Relaxed structures from a DFT study of one Na atom on free-standing monolayer h-BN with a single B vacancy whose 3 rim atoms are replaced by O

They can include metastable forms and reference structures, such as a clean host or a free molecule. Learned potentials proposed many of the starting structures, and made any amorphous part.

A slab (B35N33NaO3, net moment 1 μB), relaxed in r2SCAN+rVV10:
72
Lattice="14.9964 0 0 -7.4982 12.9873 0 0 0 14" pbc="T T F"
B 5.002 0.001 5.986
B 7.497 0.002 5.976
B 9.992 0 6
N 4.986 1.442 6
N 7.497 1.444 5.986
N 10.008 1.442 6.01
B 3.726 2.152 6.025
B 6.242 2.164 5.995
B 8.752 2.164 5.999
B 11.268 2.152 6.033
N -1.251 3.617 6.014
N 1.249 3.617 6.013
N 3.741 3.599 6.007
N 6.245 3.607 5.996
N 8.748 3.607 5.999
N 11.253 3.598 6.011
B -0.001 4.34 6.006
B 2.501 4.333 6.001
B 4.995 4.325 5.999
B 7.497 4.329 5.997
B 9.999 4.325 6
B 12.493 4.333 6.002
N -2.502 5.773 5.977
N -0.001 5.777 5.979
N 2.499 5.773 5.982
N 4.999 5.772 5.991
N 7.497 5.774 5.997
N 9.995 5.772 5.989
B -1.252 6.496 5.971
B 1.25 6.496 5.976
B 3.749 6.493 5.985
B 6.249 6.498 6
B 8.744 6.498 5.997
B 11.244 6.493 5.979
N -3.751 7.935 5.97
N -1.251 7.937 5.957
N 1.248 7.937 5.964
N 3.748 7.935 5.981
N 6.252 7.948 6.009
N 8.742 7.948 6.005
B -2.5 8.656 5.962
B -0.001 8.658 5.958
B 2.497 8.656 5.974
B 4.996 8.655 6.001
B 7.497 8.684 6.029
B 9.998 8.655 5.991
N -4.993 10.097 5.999
N -2.497 10.099 5.962
N -0.002 10.101 5.955
N 2.494 10.099 5.976
N 4.99 10.097 6.012
B -3.742 10.818 5.988
B -1.249 10.823 5.96
B 1.246 10.823 5.969
B 3.739 10.818 6.004
N -3.742 12.262 5.996
N -1.25 12.267 5.966
N 1.247 12.267 5.976
N 3.739 12.262 6.013
N 2.458 1.42 6.066
N 12.535 1.42 6.075
B -1.227 2.184 6.085
B 1.224 2.184 6.081
N 7.497 10.148 6.071
B -6.221 10.834 6.075
B 6.218 10.834 6.083
B -4.995 12.957 6.072
B 4.993 12.957 6.085
O -0.001 1.547 6.166
O -6.159 12.214 6.159
O 6.157 12.214 6.169
Na -7.494 12.986 8.045
